Relaxed point defects in SnSe2 (P63mc)

Each is one defect in a periodic cell, named by the atoms that it adds and removes. Nearby atoms may have rearranged, and its site needn't be the most stable one. Unless it was free, the lattice is the bulk crystal's, which may come from another functional.

One Se vacancy (Se47Sn24, charge +2), relaxed in r2SCAN+rVV10:
71
Lattice="0 0 12.1586 11.5902 6.6916 0 0 13.3832 0" pbc="T T T"
Sn 3.889 15.593 0.192
Sn 7.681 8.905 0.261
Sn 11.583 15.655 0.26
Se 0.005 4.457 1.39
Se 3.944 4.618 1.366
Se 5.625 7.686 1.435
Se 9.788 7.721 1.381
Se 2.078 7.75 1.386
Se 0.03 11.347 1.434
Se 7.736 11.306 1.414
Se 1.815 14.349 1.362
Se 5.968 14.404 1.42
Se 9.518 14.413 1.408
Se 3.866 11.148 1.486
Se 7.728 17.838 1.482
Sn 0.034 2.246 2.943
Sn 1.942 5.542 2.929
Sn 9.734 12.223 3.036
Sn 5.858 5.535 3.1
Sn 3.874 8.969 3.08
Sn 2.002 12.24 3.101
Sn 5.776 12.228 3.064
Sn 7.751 15.651 3.072
Sn 9.625 18.929 3.06
Se 0.007 0.032 4.49
Se 2.07 3.271 4.466
Se 3.837 6.659 4.494
Se 7.785 13.346 4.517
Se 0.048 6.609 4.634
Se 5.804 10.026 4.645
Se 9.759 10.047 4.645
Se 9.681 16.734 4.64
Se 7.749 6.675 4.654
Se 1.964 10.039 4.666
Se 3.914 13.352 4.667
Se 5.858 16.712 4.677
Sn 0.289 4.311 6.034
Sn 3.903 11.128 6.281
Sn 7.784 17.843 6.273
Se 5.661 5.628 7.479
Se 2.044 5.651 7.503
Se 9.83 5.718 7.475
Se 3.839 8.728 7.476
Se 11.575 8.812 7.507
Se 1.817 12.368 7.471
Se 6.032 12.355 7.469
Se 7.774 15.386 7.472
Se 3.871 15.61 7.506
Se 7.683 8.978 7.554
Se 11.511 15.621 7.553
Sn 1.98 1.163 9.119
Sn 3.849 4.394 9.122
Sn 5.783 7.771 9.129
Sn 1.846 7.874 9.138
Sn 9.556 7.856 9.148
Sn 0.024 11.185 9.126
Sn 5.742 14.533 9.125
Sn 7.408 11.01 9.294
Sn 9.621 14.844 9.295
Se 7.752 13.368 10.55
Se 3.798 6.669 10.58
Se 11.579 6.764 10.579
Se 1.96 3.327 10.721
Se 7.684 6.728 10.731
Se 1.879 10.055 10.722
Se 9.531 10.088 10.659
Se 3.871 13.396 10.691
Se 11.488 13.47 10.658
Se 5.787 16.715 10.691
Se 5.633 9.948 10.816
Se 9.654 16.911 10.818

One Sn vacancy (Se48Sn23, charge -4), relaxed in r2SCAN+rVV10:
71
Lattice="0 0 12.1586 11.5902 6.6916 0 0 13.3832 0" pbc="T T T"
Sn 3.817 2.259 0.193
Sn 0 8.874 0.193
Sn 7.768 8.95 0.198
Se 1.738 1.034 1.401
Se 7.728 4.465 1.433
Se 3.847 4.661 1.401
Se 2.091 7.698 1.398
Se 5.677 7.741 1.418
Se 9.844 7.742 1.408
Se 3.867 11.155 1.432
Se 0.007 11.269 1.428
Se 7.763 11.354 1.407
Se 9.49 14.376 1.401
Se 5.893 14.452 1.429
Se 0.002 4.464 1.501
Sn 5.81 5.533 3.033
Sn 9.617 5.595 3.025
Sn 3.828 8.958 3.03
Sn 5.79 12.224 3.025
Sn 1.983 12.283 3.032
Sn 7.76 15.653 3.031
Sn 0.001 2.366 3.227
Sn 1.824 5.51 3.215
Sn 9.779 12.21 3.226
Se 3.881 6.703 4.526
Se 0.002 13.361 4.53
Se 7.708 13.399 4.53
Se 2.021 3.302 4.59
Se 7.709 6.676 4.604
Se 0.012 6.789 4.59
Se 5.769 10.028 4.603
Se 9.593 10.006 4.61
Se 1.946 10.072 4.618
Se 3.895 13.358 4.609
Se 5.832 16.728 4.619
Se 9.651 16.769 4.609
Sn 7.732 4.47 6.27
Sn 3.873 11.151 6.269
Se 3.826 2.248 7.525
Se 5.67 5.665 7.47
Se 3.875 8.766 7.469
Se 7.761 8.942 7.534
Se 1.799 12.332 7.47
Se 5.931 12.359 7.473
Se 7.715 15.465 7.471
Se 11.587 15.572 7.526
Se 9.806 19.036 7.472
Se 0.011 2.275 7.593
Se 1.902 5.559 7.583
Se 9.705 12.254 7.59
Sn 1.852 1.18 9.087
Sn 3.759 4.493 9.078
Sn 1.907 7.701 9.08
Sn 5.874 7.852 9.109
Sn 9.746 7.88 9.085
Sn 0.003 11.058 9.102
Sn 7.832 11.194 9.081
Sn 9.674 14.395 9.087
Sn 5.713 14.55 9.104
Se 3.93 6.73 10.614
Se 0.004 13.296 10.622
Se 7.651 13.431 10.623
Se 5.712 3.371 10.657
Se 7.786 6.759 10.668
Se 1.909 9.956 10.656
Se 5.88 10.057 10.665
Se 3.803 13.445 10.666
Se 9.681 16.647 10.665
Se 1.929 3.344 10.762
Se 9.655 10.038 10.759
Se 11.587 13.385 10.763

One Sn vacancy (Se48Sn23, charge -3, atomic moments summing to 0.6 μB), relaxed in r2SCAN+rVV10:
71
Lattice="0 0 12.1586 11.5902 6.6916 0 0 13.3832 0" pbc="T T T"
Sn 3.826 2.251 0.191
Sn 7.761 8.944 0.203
Sn 11.588 15.58 0.19
Se 1.751 1.051 1.429
Se 7.73 4.462 1.43
Se 3.865 4.652 1.398
Se 2.087 7.716 1.404
Se 5.675 7.739 1.423
Se 9.842 7.737 1.4
Se 3.864 11.156 1.43
Se 0.01 11.283 1.421
Se 7.752 11.357 1.391
Se 5.903 14.449 1.426
Se 9.51 14.38 1.423
Se 11.586 11.146 1.481
Sn 5.826 5.538 3.036
Sn 9.618 5.587 3.021
Sn 3.84 8.968 3.036
Sn 5.783 12.228 3.021
Sn 1.984 12.275 3.032
Sn 7.756 15.656 3.032
Sn 1.845 5.518 3.143
Sn 11.564 9.056 3.214
Sn 9.755 12.182 3.197
Se 3.872 6.697 4.512
Se 0.003 13.363 4.521
Se 7.713 13.395 4.519
Se 1.98 3.345 4.605
Se 0.023 6.707 4.61
Se 7.722 6.673 4.613
Se 5.775 10.04 4.609
Se 9.579 10.001 4.61
Se 1.949 10.066 4.624
Se 3.884 13.364 4.613
Se 5.83 16.732 4.623
Se 9.653 16.753 4.61
Sn 3.877 11.16 6.267
Sn 7.739 17.85 6.267
Se 3.829 2.25 7.531
Se 5.669 5.665 7.465
Se 3.876 8.767 7.463
Se 7.749 8.938 7.535
Se 1.8 12.352 7.477
Se 5.946 12.363 7.476
Se 7.728 15.455 7.476
Se 11.588 15.578 7.53
Se 9.814 19.043 7.473
Se 1.913 5.568 7.592
Se 11.575 8.931 7.56
Se 9.676 12.249 7.571
Sn 1.866 1.196 9.1
Sn 3.772 4.497 9.083
Sn 1.915 7.714 9.081
Sn 5.865 7.848 9.113
Sn 9.711 7.873 9.099
Sn 0.008 11.066 9.108
Sn 7.811 11.17 9.102
Sn 9.69 14.407 9.101
Sn 5.719 14.549 9.112
Se 3.928 6.732 10.617
Se 0.003 13.32 10.613
Se 7.667 13.422 10.615
Se 5.718 3.368 10.662
Se 7.774 6.748 10.678
Se 1.912 9.965 10.66
Se 5.866 10.051 10.677
Se 3.809 13.442 10.675
Se 9.682 16.66 10.672
Se 1.935 3.35 10.762
Se 0.004 6.699 10.762
Se 9.654 10.036 10.757

One interstitial Sn atom (Se48Sn25, charge +4), loosely relaxed in r2SCAN+rVV10:
73
Lattice="0 0 12.1586 11.5902 6.6916 0 0 13.3832 0" pbc="T T T"
Sn 7.716 8.897 0.208
Sn 11.589 15.574 0.208
Se 2.092 7.668 1.373
Se 5.622 7.671 1.372
Se 9.823 7.698 1.378
Se 3.855 11.118 1.449
Se 0.014 11.308 1.379
Se 7.709 11.321 1.37
Se 9.477 14.375 1.365
Se 7.718 17.81 1.441
Se 3.867 4.348 1.519
Se 11.578 11.119 1.45
Se 1.991 14.505 1.525
Se 5.722 14.517 1.52
Sn 1.798 5.601 3.043
Sn 5.925 5.607 3.049
Sn 3.857 8.909 3.048
Sn 1.939 12.106 3.047
Sn 5.774 12.101 3.044
Sn 9.665 12.229 3.043
Sn 7.839 15.665 3.046
Sn 9.639 18.917 3.036
Sn 11.468 8.967 3.052
Sn 3.856 15.581 3.168
Se 3.864 6.583 4.466
Se 0.044 13.38 4.474
Se 7.661 13.393 4.468
Se 1.871 3.343 4.618
Se 3.858 13.292 4.618
Se 5.84 16.727 4.615
Se 7.785 6.644 4.666
Se 1.98 9.978 4.678
Se 5.755 9.973 4.662
Se 9.653 10.071 4.678
Se 11.534 13.332 4.662
Se 9.67 16.754 4.662
Sn 3.873 10.902 6.465
Sn 11.4 11.24 6.473
Sn 7.926 17.926 6.459
Se 3.861 15.582 7.32
Se 2.033 5.698 7.383
Se 5.718 5.688 7.388
Se 11.514 8.749 7.401
Se 1.776 12.243 7.403
Se 5.974 12.255 7.386
Se 7.805 15.441 7.388
Se 3.86 8.543 7.524
Se 9.354 12.413 7.526
Se 9.965 19.108 7.533
Se 7.721 8.888 7.608
Se 11.585 15.583 7.609
Sn 3.868 4.399 8.9
Sn 1.964 14.488 8.92
Sn 5.764 14.49 8.907
Sn 1.852 7.748 9.21
Sn 5.868 7.751 9.213
Sn 9.635 7.859 9.215
Sn 0.06 11.064 9.213
Sn 7.663 11.067 9.21
Sn 9.671 14.549 9.215
Se 1.918 3.331 10.489
Se 3.864 13.34 10.494
Se 5.823 16.719 10.473
Se 3.865 6.518 10.572
Se 0.115 13.422 10.575
Se 7.602 13.425 10.571
Se 7.775 6.663 10.768
Se 1.96 9.958 10.76
Se 5.758 9.968 10.757
Se 9.63 10.059 10.761
Se 11.536 13.344 10.757
Se 9.683 16.745 10.767
Sn 3.879 15.602 11.849

One interstitial Sn atom (Se48Sn25, charge +2), relaxed in r2SCAN+rVV10:
73
Lattice="0 0 12.1586 11.5902 6.6916 0 0 13.3832 0" pbc="T T T"
Sn 7.719 8.918 0.22
Sn 11.582 15.608 0.221
Se 2.095 7.709 1.375
Se 5.624 7.69 1.379
Se 9.823 7.725 1.391
Se 0.013 11.334 1.396
Se 7.725 11.342 1.375
Se 9.471 14.406 1.373
Se 0.017 4.45 1.469
Se 3.878 4.469 1.502
Se 3.867 11.173 1.472
Se 1.909 14.482 1.487
Se 5.802 14.507 1.505
Se 7.715 17.833 1.478
Sn 3.87 8.958 3.045
Sn 9.695 12.255 3.044
Sn 3.851 2.225 3.129
Sn 1.824 5.64 3.068
Sn 5.897 5.624 3.083
Sn 11.492 8.983 3.081
Sn 5.8 12.143 3.069
Sn 1.94 12.156 3.085
Sn 7.819 15.672 3.081
Sn 9.631 18.941 3.052
Se 0.015 0.008 4.517
Se 3.855 6.68 4.5
Se 7.715 13.38 4.5
Se 1.948 9.98 4.645
Se 5.802 9.969 4.635
Se 9.61 10.074 4.635
Se 11.535 13.427 4.628
Se 1.848 3.419 4.688
Se 7.778 6.7 4.655
Se 3.893 13.278 4.686
Se 5.876 16.771 4.692
Se 9.691 16.761 4.655
Sn 3.872 10.969 6.381
Sn 11.438 11.243 6.376
Sn 7.868 17.919 6.4
Se 2.032 5.729 7.435
Se 5.691 5.716 7.414
Se 11.501 8.761 7.429
Se 1.758 12.265 7.426
Se 5.98 12.276 7.433
Se 7.795 15.441 7.413
Se 3.85 15.603 7.361
Se 3.855 8.623 7.531
Se 9.403 12.405 7.531
Se 7.719 8.918 7.609
Se 11.585 15.602 7.611
Se 9.895 19.093 7.55
Sn 1.948 1.124 8.936
Sn 3.862 4.428 8.934
Sn 5.766 14.509 8.938
Sn 1.865 7.784 9.214
Sn 5.852 7.79 9.203
Sn 9.635 7.868 9.206
Sn 0.047 11.097 9.202
Sn 7.679 11.101 9.211
Sn 9.672 14.552 9.204
Se 1.911 3.358 10.506
Se 5.818 3.358 10.491
Se 3.863 13.36 10.509
Se 3.87 6.569 10.595
Se 0.107 13.44 10.593
Se 7.624 13.443 10.595
Se 7.766 6.696 10.765
Se 1.947 9.994 10.763
Se 5.771 9.999 10.765
Se 9.632 10.069 10.763
Se 11.544 13.38 10.767
Se 9.684 16.759 10.761
Sn 3.865 2.236 11.894

One interstitial Sn atom (Se48Sn25, charge +3, atomic moments summing to 0.7 μB), loosely relaxed in r2SCAN+rVV10:
73
Lattice="0 0 12.1586 11.5902 6.6916 0 0 13.3832 0" pbc="T T T"
Sn 7.719 8.924 0.221
Sn 11.586 15.607 0.221
Se 2.095 7.702 1.38
Se 5.624 7.694 1.379
Se 9.825 7.726 1.389
Se 0.017 11.337 1.394
Se 7.717 11.347 1.379
Se 9.475 14.405 1.375
Se 3.871 4.418 1.518
Se 0.004 4.453 1.465
Se 3.86 11.159 1.467
Se 1.957 14.51 1.516
Se 5.758 14.525 1.52
Se 7.718 17.837 1.469
Sn 3.867 8.947 3.05
Sn 9.682 12.257 3.048
Sn 9.638 18.945 3.049
Sn 1.815 5.632 3.059
Sn 5.908 5.629 3.07
Sn 11.481 8.99 3.071
Sn 1.941 12.141 3.075
Sn 5.786 12.138 3.061
Sn 7.831 15.682 3.069
Sn 3.858 2.227 3.152
Se 3.861 6.649 4.49
Se 0.033 13.401 4.502
Se 7.69 13.401 4.489
Se 11.54 13.392 4.648
Se 1.86 3.394 4.656
Se 7.78 6.68 4.664
Se 1.966 9.99 4.667
Se 5.778 9.988 4.654
Se 9.631 10.085 4.66
Se 3.875 13.299 4.657
Se 5.862 16.764 4.66
Se 9.678 16.774 4.664
Sn 3.873 10.954 6.429
Sn 11.425 11.252 6.425
Sn 7.892 17.933 6.438
Se 3.855 15.605 7.34
Se 2.036 5.727 7.415
Se 5.7 5.714 7.408
Se 11.505 8.765 7.418
Se 1.763 12.267 7.417
Se 5.98 12.282 7.413
Se 7.798 15.45 7.406
Se 3.859 8.599 7.532
Se 9.382 12.419 7.532
Se 9.928 19.113 7.545
Se 7.72 8.916 7.614
Se 11.584 15.604 7.615
Sn 3.863 4.421 8.924
Sn 1.956 14.511 8.928
Sn 5.762 14.514 8.927
Sn 1.861 7.781 9.215
Sn 5.858 7.785 9.213
Sn 9.634 7.875 9.214
Sn 0.05 11.093 9.21
Sn 7.671 11.098 9.213
Sn 9.67 14.56 9.212
Se 1.908 3.356 10.5
Se 5.819 3.359 10.489
Se 3.861 13.357 10.501
Se 3.866 6.553 10.587
Se 0.113 13.444 10.586
Se 7.61 13.448 10.587
Se 7.769 6.697 10.772
Se 1.95 9.989 10.765
Se 5.767 9.996 10.766
Se 9.629 10.076 10.765
Se 11.541 13.38 10.766
Se 9.684 16.761 10.768
Sn 3.866 2.234 11.871

Sn in place of one Se atom (Se47Sn25, charge -2), relaxed in r2SCAN+rVV10:
72
Lattice="0 0 12.1586 11.5902 6.6916 0 0 13.3832 0" pbc="T T T"
Sn 3.853 2.229 0.141
Sn 0.089 8.906 0.213
Sn 7.779 8.865 0.194
Se 1.765 1.073 1.436
Se 0.05 4.428 1.427
Se 7.737 4.495 1.412
Se 3.836 4.614 1.424
Se 2.166 7.725 1.373
Se 5.667 7.738 1.419
Se 9.849 7.682 1.388
Se 3.839 11.124 1.415
Se 0.013 11.286 1.43
Se 7.734 11.305 1.362
Se 9.501 14.432 1.354
Se 5.796 14.502 1.589
Sn 5.816 5.565 3.019
Sn 5.721 12.174 2.98
Sn 9.747 12.247 2.955
Sn 1.964 12.274 3.029
Sn 7.761 15.734 2.99
Sn 1.883 5.573 3.073
Sn 9.628 5.584 3.053
Sn 3.839 8.952 3.074
Sn 11.558 8.986 3.104
Se 7.72 13.39 4.418
Se 3.87 6.682 4.543
Se 11.588 6.696 4.547
Se 9.538 10.051 4.489
Se 11.573 13.525 4.461
Se 5.826 3.379 4.594
Se 7.719 6.695 4.588
Se 5.769 10.023 4.619
Se 1.924 10.06 4.61
Se 3.858 13.353 4.594
Se 9.66 16.754 4.611
Se 1.806 3.432 4.711
Sn 7.719 4.479 6.21
Sn 3.843 11.169 6.223
Sn 11.427 11.289 6.313
Sn 8.755 12.855 7
Se 5.696 5.64 7.48
Se 3.918 8.786 7.482
Se 7.805 8.847 7.53
Se 0.085 8.862 7.535
Se 1.812 12.338 7.477
Se 9.809 18.957 7.491
Se 0.021 2.077 7.564
Se 2.109 5.633 7.571
Se 5.923 12.251 7.564
Se 7.801 15.531 7.598
Se 3.903 15.573 7.552
Sn 3.902 4.413 9.127
Sn 1.95 7.796 9.122
Sn 5.905 7.827 9.095
Sn 9.667 7.776 9.114
Sn 0.049 11.019 9.089
Sn 1.953 14.5 9.129
Sn 5.761 14.484 9.161
Sn 7.881 11.119 9.329
Sn 9.737 14.389 9.409
Se 3.95 6.707 10.589
Se 0.005 13.278 10.587
Se 1.959 3.327 10.712
Se 7.756 6.672 10.707
Se 1.969 10.012 10.701
Se 5.892 10.001 10.718
Se 3.836 13.362 10.691
Se 5.811 16.72 10.682
Se 9.802 9.898 10.815
Se 7.542 13.448 10.829
Se 9.74 16.677 10.758
Se 0.191 6.629 10.858

Sn in place of one Se atom (Se47Sn25, charge -1, atomic moments summing to 0.6 μB), relaxed in r2SCAN+rVV10:
72
Lattice="0 0 12.1586 11.5902 6.6916 0 0 13.3832 0" pbc="T T T"
Sn 3.849 2.226 0.171
Sn 0.086 8.914 0.243
Sn 7.767 8.883 0.197
Se 1.758 1.064 1.433
Se 0.06 4.422 1.421
Se 7.727 4.519 1.413
Se 3.844 4.608 1.439
Se 2.158 7.71 1.369
Se 5.661 7.735 1.422
Se 9.844 7.7 1.384
Se 3.814 11.115 1.417
Se 0.019 11.299 1.432
Se 7.718 11.318 1.359
Se 9.499 14.435 1.358
Se 5.84 14.468 1.538
Sn 9.75 12.224 2.941
Sn 5.815 5.567 3.033
Sn 9.628 5.599 3.043
Sn 5.693 12.169 2.976
Sn 1.954 12.271 3.039
Sn 7.754 15.756 2.977
Sn 1.878 5.569 3.076
Sn 3.841 8.948 3.074
Sn 11.566 8.983 3.104
Se 7.719 13.389 4.381
Se 3.865 6.68 4.54
Se 9.542 10.053 4.498
Se 11.554 13.515 4.454
Se 7.722 6.706 4.587
Se 11.582 6.694 4.55
Se 1.919 10.047 4.616
Se 5.77 10.022 4.615
Se 3.848 13.361 4.587
Se 5.841 16.752 4.624
Se 9.669 16.757 4.6
Se 1.816 3.425 4.708
Sn 7.758 4.5 6.186
Sn 3.84 11.156 6.207
Sn 11.454 11.278 6.319
Sn 8.662 12.844 6.917
Se 5.726 5.613 7.485
Se 3.91 8.774 7.48
Se 7.813 8.854 7.526
Se 1.803 12.315 7.478
Se 9.817 18.964 7.5
Se 0.034 2.059 7.55
Se 2.141 5.634 7.555
Se 0.015 8.822 7.582
Se 5.924 12.226 7.567
Se 3.914 15.55 7.559
Se 7.822 15.461 7.609
Sn 3.911 4.402 9.126
Sn 1.964 7.774 9.128
Sn 5.902 7.83 9.093
Sn 9.682 7.801 9.123
Sn 0.047 11.049 9.114
Sn 1.956 14.49 9.128
Sn 5.754 14.464 9.191
Sn 7.886 11.101 9.313
Sn 9.73 14.531 9.45
Se 3.962 6.694 10.597
Se 0.015 13.3 10.606
Se 1.979 3.317 10.708
Se 7.76 6.697 10.702
Se 1.958 9.993 10.697
Se 5.884 10.016 10.713
Se 3.833 13.351 10.703
Se 5.812 16.706 10.685
Se 0.126 6.64 10.814
Se 9.805 9.925 10.808
Se 7.628 13.459 10.807
Se 9.732 16.761 10.807
